Relaxed structures from a DFT study of C on O's site in HfO2 (Pca21)

They can include metastable forms and reference structures, such as a clean host or a free molecule. Learned potentials proposed many of the starting structures, and made any amorphous part.

A periodic cell (CHf48O95, charge +1, net moment 1 μB), relaxed in HSE06:
144
Lattice="-5.245 -10.0681 5.0615 -5.245 5.0341 -10.1229 5.245 -5.0341 -10.1229" pbc="T T T"
Hf -0.166 -1.184 -17.705
O -1.416 -4.831 -16.426
O -1.398 0.188 -16.435
O -0.716 -2.182 -15.886
Hf -2.451 -6.219 -15.158
Hf 0.172 -3.864 -15.15
Hf -2.438 -1.177 -15.169
O -3.835 -5.196 -13.927
O -3.821 -0.171 -13.903
O -1.205 0.185 -13.903
O -1.214 -4.843 -13.849
O -4.53 -7.888 -13.37
O -1.919 -7.205 -13.362
O -4.524 -2.854 -13.373
O 0.707 -2.869 -13.354
O -1.923 -2.183 -13.36
Hf -5.409 -6.21 -12.653
Hf -2.796 -8.895 -12.64
Hf -0.175 -6.221 -12.596
Hf -2.784 -3.872 -12.596
Hf 2.447 -3.863 -12.629
Hf -0.171 -1.193 -12.633
Hf -2.763 1.171 -12.634
O -4.032 -10.249 -11.382
O -1.411 -9.896 -11.394
O -4.038 -5.215 -11.403
O 1.218 -5.231 -11.358
O 3.845 -4.846 -11.382
O -4.029 -0.196 -11.401
O -1.398 0.18 -11.38
O -1.41 -4.854 -11.233
O -5.966 -2.162 -10.91
O -3.32 -7.891 -10.816
O -5.936 -7.191 -10.84
O -0.714 -7.235 -10.828
O -3.34 -2.867 -10.806
O 1.909 -2.877 -10.805
O -0.711 -2.183 -10.805
O -3.315 2.166 -10.841
Hf 0.171 -8.946 -10.164
Hf -5.122 -3.863 -10.179
Hf -2.46 -11.253 -10.113
Hf -5.075 -8.888 -10.11
Hf 2.811 -6.23 -10.124
Hf 0.194 -3.865 -10.054
Hf -2.465 -1.168 -10.113
Hf -5.061 1.179 -10.142
Hf -2.451 -6.249 -10.017
O -3.845 -10.266 -8.857
O -1.217 -9.896 -8.867
O -3.926 -5.214 -8.872
O -6.49 -4.82 -8.862
O -3.864 -0.171 -8.864
O -6.481 0.205 -8.899
O -1.226 0.214 -8.856
O 1.482 -5.242 -8.827
O 4.056 -4.851 -8.847
O 0.752 -7.998 -8.392
C -1.223 -4.763 -8.406
O -4.658 -2.795 -8.383
O -1.927 -12.24 -8.294
O -4.513 -7.884 -8.307
O -7.148 -7.205 -8.315
O -1.855 -7.236 -8.274
O 3.333 -7.222 -8.312
O 0.712 -2.858 -8.277
O -7.199 -2.138 -8.32
O -1.99 -2.067 -8.255
O -4.542 2.173 -8.321
Hf -0.165 -11.249 -7.592
Hf -2.787 -8.922 -7.602
Hf 2.464 -8.939 -7.622
Hf -5.43 -6.205 -7.594
Hf 2.489 -3.855 -7.585
Hf -8.041 -3.84 -7.591
Hf -3.018 -3.717 -7.641
Hf -0.189 -1.164 -7.587
Hf -5.461 -1.119 -7.59
Hf -2.805 1.173 -7.588
Hf 0.049 -6.375 -7.522
O -1.296 -4.776 -6.974
O -4.021 -10.279 -6.329
O 1.225 -10.247 -6.33
O -1.388 -9.86 -6.325
O -9.267 -5.218 -6.321
O -4.005 -5.215 -6.325
O 1.247 -5.183 -6.284
O -6.645 -4.841 -6.328
O -4.041 -0.189 -6.32
O -1.411 0.196 -6.317
O 1.842 -7.82 -5.887
O -0.706 -12.233 -5.774
O -3.328 -7.942 -5.777
O -5.941 -7.204 -5.777
O -8.571 -2.856 -5.772
O 1.964 -2.831 -5.781
O -5.958 -2.167 -5.79
O -0.708 -2.173 -5.775
O -3.344 2.167 -5.773
O -0.723 -7.144 -5.723
O -3.339 -2.866 -5.744
Hf 0.175 -13.926 -5.051
Hf -2.446 -11.239 -5.058
Hf -5.089 -8.913 -5.063
Hf -7.699 -6.203 -5.056
Hf -2.456 -1.16 -5.051
Hf 0.177 -8.897 -5.048
Hf -2.524 -6.281 -5.038
Hf -5.1 -3.858 -5.043
Hf 0.268 -3.768 -5.031
O -1.233 -4.848 -4.035
O -3.849 -10.262 -3.798
O -1.223 -9.865 -3.795
O -9.077 -5.219 -3.79
O -3.861 -5.227 -3.802
O -6.471 -4.845 -3.792
O -3.837 -0.194 -3.777
O -1.226 0.191 -3.789
O -1.909 -12.233 -3.255
O -4.537 -7.895 -3.268
O -1.951 -7.183 -3.254
O -1.901 -2.174 -3.255
O -7.172 -7.205 -3.245
O -4.559 -2.859 -3.241
O 0.729 -2.853 -3.245
Hf -0.169 -6.185 -2.591
Hf -2.807 -3.843 -2.564
Hf -2.813 -8.903 -2.532
Hf -5.433 -6.225 -2.533
Hf -0.168 -1.149 -2.522
O -1.389 -4.832 -1.365
O -4.036 -10.253 -1.268
O -1.414 -9.874 -1.277
O -4.016 -5.244 -1.294
O -3.323 -2.876 -0.755
O -3.335 -7.908 -0.718
O -5.954 -7.208 -0.715
O -0.69 -2.167 -0.726
Hf -2.441 -11.211 0.01
Hf -5.085 -8.895 0.009
Hf -2.451 -6.214 -0.047
O -3.844 -5.279 1.238
O -3.847 -10.26 1.268
O -4.56 -7.921 1.83

A periodic cell (CHf48O95, charge -1, net moment 1 μB), relaxed in HSE06:
144
Lattice="-5.245 -10.0681 5.0615 -5.245 5.0341 -10.1229 5.245 -5.0341 -10.1229" pbc="T T T"
Hf -0.177 -1.184 -17.696
O -1.413 -4.858 -16.453
O -1.407 0.198 -16.446
O -0.715 -2.155 -15.887
Hf -2.473 -6.197 -15.189
Hf -2.446 -1.179 -15.176
Hf 0.181 -3.87 -15.108
O -3.882 -5.239 -13.916
O -1.328 -4.799 -13.922
O -3.837 -0.193 -13.912
O -1.217 0.204 -13.916
O -4.556 -7.906 -13.367
O -1.945 -7.21 -13.392
O -4.551 -2.866 -13.37
O 0.717 -2.775 -13.378
O -1.935 -2.147 -13.345
Hf -2.804 -8.898 -12.652
Hf -5.419 -6.207 -12.651
Hf -0.219 -6.205 -12.681
Hf -2.814 -3.857 -12.653
Hf 2.454 -3.857 -12.684
Hf -0.181 -1.148 -12.638
Hf -2.793 1.177 -12.649
O -4.037 -10.241 -11.389
O -1.411 -9.877 -11.389
O -4.03 -5.216 -11.384
O 1.225 -5.241 -11.392
O -1.408 -4.838 -11.389
O 3.842 -4.847 -11.393
O -4.029 -0.189 -11.383
O -1.414 0.204 -11.375
O -3.327 -7.887 -10.844
O -5.941 -7.195 -10.833
O -0.708 -7.199 -10.784
O -3.329 -2.86 -10.825
O 1.906 -2.861 -10.837
O -5.947 -2.169 -10.835
O -0.708 -2.162 -10.828
O -3.331 2.173 -10.843
Hf -2.456 -11.239 -10.12
Hf -5.072 -8.885 -10.118
Hf 0.174 -8.888 -10.119
Hf -2.446 -6.203 -10.112
Hf 2.79 -6.203 -10.131
Hf -5.072 -3.855 -10.11
Hf 0.176 -3.865 -10.133
Hf -2.452 -1.172 -10.109
Hf -5.076 1.175 -10.116
O -3.829 -10.228 -8.859
O -1.211 -9.867 -8.853
O 1.403 -5.226 -8.861
O 4.023 -4.85 -8.856
O -6.451 -4.844 -8.853
O -1.215 -4.836 -8.855
O -6.459 0.19 -8.855
O -1.215 0.184 -8.856
O -3.835 -5.216 -8.849
O -3.84 -0.186 -8.848
O -1.902 -12.233 -8.333
O -4.54 -7.887 -8.304
O 0.7 -7.902 -8.294
O -7.157 -7.201 -8.301
O -1.93 -7.189 -8.288
O 3.32 -7.201 -8.299
O -4.542 -2.859 -8.296
O 0.71 -2.866 -8.317
O -7.158 -2.17 -8.305
O -1.923 -2.165 -8.293
O -4.544 2.175 -8.319
Hf -0.172 -11.241 -7.594
Hf -2.793 -8.885 -7.583
Hf 2.454 -8.89 -7.581
Hf -5.413 -6.201 -7.581
Hf -0.173 -6.206 -7.593
Hf -8.034 -3.856 -7.584
Hf -2.796 -3.855 -7.573
Hf 2.452 -3.864 -7.59
Hf -5.416 -1.166 -7.57
Hf -0.164 -1.179 -7.588
Hf -2.798 1.18 -7.574
O 1.206 -10.253 -6.324
O -4.035 -10.247 -6.322
O -1.414 -9.884 -6.325
O -9.271 -5.224 -6.324
O -4.032 -5.225 -6.317
O 1.217 -5.228 -6.328
O -1.405 -4.851 -6.326
O -6.653 -4.844 -6.321
O -4.022 -0.183 -6.317
O -1.386 0.208 -6.331
O -0.711 -12.239 -5.782
O -3.328 -7.899 -5.766
O 1.915 -7.904 -5.763
O -5.949 -7.201 -5.773
O -0.706 -7.208 -5.78
O -8.588 -2.862 -5.782
O -3.326 -2.882 -5.757
O 1.941 -2.875 -5.774
O -5.962 -2.176 -5.77
O -0.654 -2.191 -5.799
O -3.344 2.209 -5.813
Hf 0.161 -13.934 -5.061
Hf -2.461 -11.251 -5.058
Hf 0.157 -8.897 -5.057
Hf -7.699 -6.208 -5.055
Hf -2.45 -6.208 -5.056
Hf 0.177 -3.868 -5.055
Hf -2.428 -1.175 -5.057
Hf -5.08 -8.889 -5.046
Hf -5.074 -3.851 -5.033
O -3.84 -10.259 -3.794
O -1.231 -9.877 -3.794
O -9.089 -5.226 -3.795
O -3.836 -5.25 -3.793
O -6.476 -4.858 -3.797
O -1.21 -4.86 -3.799
C -3.881 -0.275 -3.789
O -1.15 0.172 -3.792
O -7.16 -7.211 -3.253
O 0.724 -2.864 -3.255
O -1.92 -12.239 -3.246
O -4.544 -7.904 -3.234
O -1.917 -7.21 -3.244
O -4.601 -2.965 -3.159
O -1.879 -2.215 -3.243
Hf -2.792 -8.897 -2.525
Hf -5.416 -6.205 -2.523
Hf -0.173 -6.205 -2.523
Hf -2.807 -3.859 -2.521
Hf -0.163 -1.183 -2.523
O -4.017 -10.264 -1.263
O -1.403 -9.878 -1.262
O -4.027 -5.242 -1.251
O -1.406 -4.849 -1.264
O -3.315 -7.902 -0.713
O -5.947 -7.2 -0.715
O -3.312 -2.88 -0.693
O -0.702 -2.17 -0.707
Hf -2.447 -11.245 0.008
Hf -5.066 -8.894 0.001
Hf -2.452 -6.207 0.009
O -3.812 -10.252 1.27
O -3.833 -5.222 1.276
O -4.53 -7.889 1.811

A periodic cell (CHf48O95, charge -2), relaxed in HSE06:
144
Lattice="-5.245 -10.0681 5.0615 -5.245 5.0341 -10.1229 5.245 -5.0341 -10.1229" pbc="T T T"
Hf -0.131 -1.126 -17.677
O -1.429 -4.885 -16.444
O -1.478 0.156 -16.444
O -0.766 -2.244 -15.91
Hf 0.169 -3.865 -15.175
Hf -2.451 -1.191 -15.175
Hf -2.459 -6.241 -15.147
O -3.83 -5.199 -13.919
O -1.217 -4.83 -13.908
O -3.841 -0.187 -13.915
O -1.216 0.171 -13.913
O -4.515 -7.851 -13.456
O -1.896 -7.186 -13.365
O 0.687 -2.873 -13.352
O -4.539 -2.85 -13.371
O -1.922 -2.163 -13.347
Hf 2.444 -3.855 -12.653
Hf -2.784 1.168 -12.657
Hf -2.852 -8.977 -12.596
Hf -5.403 -6.235 -12.641
Hf -0.186 -6.221 -12.644
Hf -2.792 -3.854 -12.648
Hf -0.161 -1.165 -12.638
C -3.987 -10.286 -11.372
O -1.292 -9.817 -11.394
O -4.045 -5.184 -11.392
O 1.215 -5.217 -11.379
O -1.409 -4.828 -11.38
O 3.841 -4.847 -11.401
O -4.025 -0.184 -11.38
O -1.408 0.194 -11.381
O -3.351 -7.783 -10.872
O -5.97 -7.223 -10.88
O -3.323 2.171 -10.85
O -0.68 -7.169 -10.797
O 1.916 -2.865 -10.828
O -3.327 -2.85 -10.828
O -5.945 -2.164 -10.845
O -0.702 -2.164 -10.817
Hf -2.493 -11.19 -10.157
Hf -5.029 -8.948 -10.14
Hf 0.181 -8.895 -10.123
Hf -2.448 -6.193 -10.114
Hf 2.802 -6.21 -10.11
Hf -5.077 -3.852 -10.119
Hf 0.172 -3.862 -10.117
Hf -2.449 -1.166 -10.109
Hf -5.065 1.192 -10.1
O -1.224 -9.865 -8.855
O -3.836 -5.209 -8.856
O 1.402 -5.228 -8.852
O -6.455 -4.855 -8.865
O 4.018 -4.814 -8.863
O -6.451 0.178 -8.855
O -1.205 0.182 -8.851
O -3.829 -10.263 -8.754
O -1.21 -4.822 -8.837
O -3.829 -0.184 -8.847
O 3.289 -7.233 -8.351
O -1.921 -12.243 -8.253
O -4.513 -7.884 -8.278
O 0.686 -7.906 -8.29
O -7.161 -7.208 -8.317
O -1.925 -7.186 -8.296
O -4.542 -2.862 -8.303
O 0.702 -2.864 -8.307
O -7.157 -2.184 -8.329
O -1.925 -2.166 -8.296
O -4.532 2.166 -8.299
Hf -0.193 -11.245 -7.592
Hf -2.793 -8.884 -7.567
Hf 2.453 -8.889 -7.575
Hf -5.407 -6.219 -7.595
Hf -0.174 -6.213 -7.587
Hf -8.042 -3.868 -7.613
Hf -2.794 -3.857 -7.581
Hf 2.455 -3.869 -7.588
Hf -5.425 -1.177 -7.582
Hf -0.167 -1.176 -7.586
Hf -2.801 1.197 -7.562
O -9.272 -5.222 -6.378
O -4.038 -10.252 -6.279
O 1.191 -10.259 -6.322
O -1.413 -9.874 -6.311
O -4.033 -5.227 -6.323
O 1.188 -5.221 -6.321
O -6.655 -4.844 -6.339
O -1.418 -4.845 -6.315
O -4.04 -0.216 -6.324
O -1.404 0.172 -6.332
O -0.709 -12.229 -5.774
O 1.892 -7.899 -5.779
O -5.94 -7.209 -5.794
O -0.712 -7.205 -5.772
O -8.573 -2.86 -5.828
O -3.328 -2.872 -5.767
O 1.901 -2.861 -5.781
O -5.949 -2.188 -5.779
O -0.711 -2.175 -5.779
O -3.32 -7.899 -5.746
O -3.294 2.082 -5.706
Hf 0.176 -13.932 -5.08
Hf 0.167 -8.905 -5.057
Hf -7.694 -6.204 -5.072
Hf 0.167 -3.859 -5.059
Hf -2.462 -1.17 -5.061
Hf -2.451 -11.246 -5.049
Hf -5.077 -8.887 -5.039
Hf -2.449 -6.209 -5.05
Hf -5.084 -3.868 -5.049
O -9.096 -5.212 -3.898
O -3.831 -10.256 -3.778
O -1.209 -9.885 -3.783
O -3.83 -5.222 -3.793
O -6.456 -4.879 -3.811
O -1.212 -4.846 -3.79
O -3.844 -0.213 -3.785
O -1.218 0.188 -3.808
O -7.146 -7.226 -3.279
O 0.709 -2.865 -3.251
O -1.915 -2.176 -3.258
O -1.928 -12.234 -3.241
O -4.529 -7.895 -3.241
O -1.913 -7.2 -3.237
O -4.539 -2.877 -3.24
Hf -2.787 -8.895 -2.522
Hf -5.414 -6.198 -2.522
Hf -0.162 -6.2 -2.523
Hf -2.788 -3.859 -2.525
Hf -0.171 -1.172 -2.544
O -4.032 -10.253 -1.27
O -1.41 -9.871 -1.257
O -3.986 -5.242 -1.264
O -1.392 -4.833 -1.26
O -5.962 -7.211 -0.754
O -3.322 -7.899 -0.712
O -3.326 -2.859 -0.732
O -0.696 -2.166 -0.73
Hf -2.437 -11.256 -0.011
Hf -5.084 -8.882 -0.011
Hf -2.446 -6.2 0.001
O -3.84 -10.259 1.239
O -3.831 -5.217 1.265
O -4.544 -7.892 1.791

A periodic cell (CHf48O95, charge +1, net moment 1 μB), relaxed in DD-r2SCAN (21.2% exact exchange):
144
Lattice="-5.2256 -10.0338 5.043 -5.2256 5.0169 -10.086 5.2256 -5.0169 -10.086" pbc="T T T"
Hf -0.164 -1.18 -17.637
O -1.403 -4.808 -16.36
O -1.384 0.191 -16.372
O -0.706 -2.169 -15.812
Hf -2.443 -6.196 -15.097
Hf 0.171 -3.854 -15.089
Hf -2.428 -1.173 -15.11
O -3.827 -5.186 -13.869
O -3.818 -0.179 -13.854
O -1.209 0.189 -13.85
O -1.216 -4.823 -13.792
O -4.519 -7.87 -13.305
O -1.917 -7.175 -13.296
O -4.512 -2.855 -13.304
O 0.699 -2.867 -13.289
O -1.922 -2.169 -13.295
Hf -2.785 -8.869 -12.592
Hf -5.387 -6.187 -12.601
Hf 2.439 -3.852 -12.579
Hf -0.169 -1.186 -12.583
Hf -2.757 1.164 -12.589
Hf -0.173 -6.199 -12.543
Hf -2.771 -3.861 -12.542
O -4.013 -5.208 -11.352
O -4.007 -0.203 -11.358
O -4.009 -10.221 -11.337
O -1.398 -9.857 -11.35
O 1.22 -5.217 -11.313
O 3.838 -4.825 -11.337
O -1.387 0.185 -11.337
O -1.399 -4.833 -11.181
O -5.938 -2.15 -10.855
O -3.302 -7.872 -10.762
O -5.909 -7.162 -10.785
O -0.706 -7.203 -10.768
O 1.908 -2.873 -10.75
O -3.298 2.15 -10.79
O -3.321 -2.865 -10.749
O -0.701 -2.168 -10.748
Hf -2.451 -11.213 -10.073
Hf -5.058 -8.862 -10.07
Hf 0.172 -8.918 -10.125
Hf 2.801 -6.209 -10.084
Hf -5.101 -3.851 -10.134
Hf -2.456 -1.161 -10.072
Hf -5.044 1.17 -10.104
Hf -2.448 -6.23 -9.976
Hf 0.197 -3.851 -10.01
O -6.463 0.208 -8.863
O -3.839 -10.237 -8.821
O -1.22 -9.856 -8.832
O -3.911 -5.198 -8.832
O 1.471 -5.229 -8.793
O -6.471 -4.8 -8.827
O 4.034 -4.831 -8.812
O -3.857 -0.177 -8.829
O -1.228 0.219 -8.823
C -1.216 -4.74 -8.35
O 0.742 -7.979 -8.346
O -4.501 -7.864 -8.264
O -7.129 -7.174 -8.269
O 3.314 -7.192 -8.266
O -4.647 -2.793 -8.335
O -7.177 -2.124 -8.273
O -4.531 2.156 -8.276
O -1.926 -12.191 -8.247
O -1.855 -7.202 -8.223
O 0.707 -2.853 -8.231
O -1.988 -2.052 -8.207
Hf -0.164 -11.209 -7.561
Hf -2.776 -8.894 -7.569
Hf 2.456 -8.912 -7.589
Hf -5.41 -6.183 -7.562
Hf -8.011 -3.829 -7.56
Hf 2.484 -3.845 -7.554
Hf -3.005 -3.701 -7.598
Hf -0.186 -1.155 -7.556
Hf -5.439 -1.113 -7.558
Hf -2.794 1.166 -7.557
Hf 0.049 -6.355 -7.488
O -1.288 -4.754 -6.907
O -3.998 -10.248 -6.303
O 1.228 -10.22 -6.302
O -1.375 -9.821 -6.299
O -9.226 -5.207 -6.296
O -3.988 -5.201 -6.3
O 1.252 -5.172 -6.262
O -6.615 -4.82 -6.302
O -4.018 -0.195 -6.294
O -1.396 0.204 -6.292
O 1.843 -7.803 -5.849
O -5.93 -2.152 -5.752
O -0.697 -12.185 -5.738
O -3.309 -7.918 -5.74
O -5.913 -7.172 -5.74
O -0.709 -7.115 -5.684
O -8.532 -2.855 -5.734
O -3.321 -2.864 -5.7
O 1.962 -2.831 -5.745
O -0.7 -2.155 -5.739
O -3.324 2.151 -5.736
Hf 0.174 -13.881 -5.03
Hf -2.436 -11.199 -5.035
Hf -5.07 -8.883 -5.041
Hf 0.178 -8.871 -5.023
Hf -7.673 -6.183 -5.035
Hf -2.51 -6.246 -5.032
Hf -5.086 -3.847 -5.017
Hf 0.26 -3.764 -5.021
Hf -2.447 -1.152 -5.028
O -1.24 -4.819 -4.01
O -3.839 -10.231 -3.782
O -1.223 -9.827 -3.778
O -9.051 -5.21 -3.774
O -3.854 -5.218 -3.789
O -6.457 -4.825 -3.775
O -3.83 -0.2 -3.759
O -1.228 0.196 -3.773
O -1.906 -12.184 -3.228
O -4.529 -7.879 -3.236
O -7.152 -7.174 -3.218
O -1.949 -7.149 -3.233
O -4.55 -2.86 -3.209
O 0.716 -2.854 -3.225
O -1.903 -2.157 -3.226
Hf -0.17 -6.165 -2.579
Hf -2.793 -3.836 -2.555
Hf -2.799 -8.87 -2.521
Hf -5.411 -6.203 -2.521
Hf -0.166 -1.148 -2.512
O -1.376 -4.81 -1.354
O -4.012 -10.224 -1.261
O -1.401 -9.837 -1.27
O -3.993 -5.233 -1.288
O -3.315 -7.888 -0.7
O -5.925 -7.175 -0.695
O -3.304 -2.874 -0.738
O -0.681 -2.153 -0.709
Hf -2.434 -11.172 0.012
Hf -5.065 -8.866 0.013
Hf -2.442 -6.192 -0.042
O -3.837 -5.267 1.236
O -3.839 -10.231 1.266
O -4.549 -7.901 1.84

A periodic cell (CHf48O95, charge -1, net moment 1 μB), relaxed in DD-r2SCAN (21.2% exact exchange):
144
Lattice="-5.2256 -10.0338 5.043 -5.2256 5.0169 -10.086 5.2256 -5.0169 -10.086" pbc="T T T"
Hf -0.175 -1.18 -17.636
O -1.398 -4.835 -16.396
O -1.394 0.201 -16.391
O -0.705 -2.141 -15.82
Hf -2.463 -6.175 -15.136
Hf 0.18 -3.859 -15.059
Hf -2.438 -1.174 -15.124
O -3.873 -5.227 -13.87
O -1.327 -4.78 -13.875
O -3.83 -0.199 -13.866
O -1.22 0.207 -13.87
O -4.545 -7.888 -13.309
O -1.945 -7.179 -13.334
O -4.54 -2.865 -13.313
O 0.708 -2.775 -13.321
O -1.933 -2.134 -13.288
Hf -2.792 -8.871 -12.61
Hf -5.398 -6.185 -12.608
Hf -0.217 -6.186 -12.634
Hf -2.802 -3.846 -12.61
Hf 2.446 -3.847 -12.641
Hf -0.179 -1.144 -12.597
Hf -2.781 1.169 -12.607
O -4.014 -10.213 -11.351
O -1.398 -9.839 -11.352
O 1.226 -5.229 -11.353
O -1.397 -4.818 -11.351
O 3.835 -4.827 -11.355
O -4.008 -5.206 -11.347
O -4.006 -0.195 -11.347
O -1.4 0.208 -11.338
O -3.309 -7.869 -10.796
O -5.913 -7.164 -10.785
O -3.31 -2.859 -10.776
O 1.906 -2.86 -10.789
O -5.919 -2.156 -10.788
O -0.698 -2.149 -10.781
O -3.312 2.156 -10.796
O -0.698 -7.168 -10.733
Hf -2.448 -11.2 -10.087
Hf -5.054 -8.858 -10.085
Hf 0.173 -8.862 -10.087
Hf -2.439 -6.181 -10.078
Hf 2.779 -6.181 -10.097
Hf 0.174 -3.855 -10.099
Hf -5.054 -3.845 -10.077
Hf -2.443 -1.167 -10.077
Hf -5.057 1.168 -10.083
O -3.823 -10.201 -8.831
O -1.214 -9.829 -8.825
O -3.829 -5.205 -8.821
O 1.391 -5.215 -8.832
O -6.435 -4.823 -8.824
O -1.218 -4.815 -8.827
O 4.002 -4.829 -8.828
O -3.833 -0.193 -8.822
O -6.443 0.195 -8.826
O -1.218 0.189 -8.828
O -1.902 -12.186 -8.295
O -4.529 -7.869 -8.266
O 0.692 -7.884 -8.255
O -7.136 -7.171 -8.262
O 3.302 -7.17 -8.26
O -4.53 -2.858 -8.258
O 0.701 -2.864 -8.277
O -7.137 -2.156 -8.266
O -1.922 -2.15 -8.254
O -4.533 2.159 -8.281
O -1.929 -7.158 -8.248
Hf -0.17 -11.202 -7.57
Hf -2.781 -8.859 -7.559
Hf 2.446 -8.863 -7.557
Hf -5.392 -6.179 -7.557
Hf -0.171 -6.184 -7.569
Hf 2.444 -3.854 -7.565
Hf -8.003 -3.846 -7.559
Hf -0.162 -1.174 -7.564
Hf -2.787 1.172 -7.552
Hf -2.784 -3.845 -7.55
Hf -5.395 -1.161 -7.547
O -4.011 -10.219 -6.303
O 1.21 -10.225 -6.305
O -1.4 -9.846 -6.306
O -9.229 -5.212 -6.305
O -4.009 -5.214 -6.299
O 1.221 -5.218 -6.309
O -6.62 -4.823 -6.302
O -1.392 -4.829 -6.307
O -3.999 -0.189 -6.302
O -1.373 0.213 -6.312
O -0.702 -12.192 -5.753
O -0.696 -7.177 -5.75
O -8.549 -2.861 -5.751
O -0.643 -2.176 -5.769
O -3.326 2.193 -5.786
O -3.309 -7.881 -5.737
O 1.915 -7.886 -5.734
O -5.92 -7.171 -5.743
O -3.307 -2.882 -5.728
O 1.94 -2.874 -5.744
O -5.933 -2.164 -5.741
Hf 0.16 -13.889 -5.046
Hf -2.452 -11.212 -5.044
Hf -5.061 -8.862 -5.031
Hf 0.157 -8.87 -5.042
Hf -7.671 -6.186 -5.041
Hf -2.442 -6.186 -5.042
Hf 0.176 -3.858 -5.04
Hf -5.056 -3.842 -5.018
Hf -2.418 -1.171 -5.046
O -3.833 -10.23 -3.785
O -1.232 -9.84 -3.784
O -9.063 -5.215 -3.785
O -3.829 -5.238 -3.784
O -6.459 -4.837 -3.787
O -1.212 -4.839 -3.789
C -3.869 -0.281 -3.78
O -1.152 0.176 -3.782
O -1.919 -12.191 -3.226
O -4.533 -7.886 -3.213
O -7.139 -7.18 -3.232
O -1.915 -7.179 -3.224
O 0.716 -2.863 -3.235
O -1.876 -2.203 -3.224
O -4.591 -2.964 -3.137
Hf -2.78 -8.869 -2.519
Hf -5.395 -6.183 -2.517
Hf -0.171 -6.184 -2.518
Hf -2.795 -3.849 -2.517
Hf -0.161 -1.178 -2.519
O -3.995 -10.236 -1.263
O -1.39 -9.839 -1.261
O -4.003 -5.232 -1.251
O -1.393 -4.828 -1.263
O -3.296 -7.884 -0.701
O -5.918 -7.169 -0.703
O -3.293 -2.879 -0.683
O -0.693 -2.156 -0.696
Hf -2.439 -11.206 0.004
Hf -5.047 -8.867 -0.002
Hf -2.443 -6.185 0.005
O -3.805 -10.224 1.261
O -3.826 -5.211 1.266
O -4.519 -7.87 1.813
